Relaxed surfaces of ZnSnP2 (I-42d)

Miller indices refer to the conventional cell with roughly a = 5.7 Å, c = 11.3 Å. A slab's termination, or an adsorbate's site, needn't be the most stable one. Unless it was free, the lattice is the bulk crystal's, which may come from another functional.

A (101) slab (24 P, 12 Sn and 12 Zn atoms), relaxed in r2SCAN with the first 22 atoms held:
48
Lattice="6.9298 0 0 -2.3222 10.3193 0 0 0 29.4482" pbc="T T F"
Zn 4.626 1.029 11.564
Zn 0 6.188 11.564
P 3.42 2.98 12.196
P -1.206 8.14 12.196
Zn 1.161 2.576 12.828
Zn 3.465 7.735 12.828
P 0.055 4.617 13.35
P 2.358 9.776 13.35
Sn 4.626 4.123 14.092
Sn 0 9.282 14.092
P 1.216 1.139 14.724
P 3.519 6.298 14.724
Sn 5.787 0.51 15.356
Sn 1.161 5.67 15.356
P 4.581 2.596 16.098
P -0.045 7.756 16.098
Zn 2.322 2.057 16.62
Zn 4.626 7.217 16.62
P 1.116 4.009 17.252
P 3.42 9.168 17.252
Zn 5.787 3.604 17.884
Zn 1.161 8.764 17.884
P 1.485 6.112 7.36
P 4.875 8.692 8.108
Zn -0.677 6.756 8.243
Zn 3.853 2.124 8.337
P 1.968 4.063 8.284
Sn -0.442 2.965 8.91
Sn 2.525 8.024 8.891
P 3.597 0.037 9.531
P 5.691 5.167 9.824
Sn -1.147 9.764 10.211
Sn 3.293 4.74 10.415
P 0 1.55 10.998
P 2.206 6.849 11.106
P 4.632 5.649 18.348
P 2.49 0.534 18.42
Sn -2.13 10.219 19.125
Sn 2.345 5.071 19.194
P 5.869 2.016 19.622
P 1.008 7.195 19.828
Sn -1.465 6.643 20.485
Sn 3.66 1.146 20.637
Zn 2.34 8.697 20.955
Zn 6.08 3.447 21.339
P 2.845 3.707 21.341
P 4.611 8.903 21.276
P 4.554 4.858 22.242
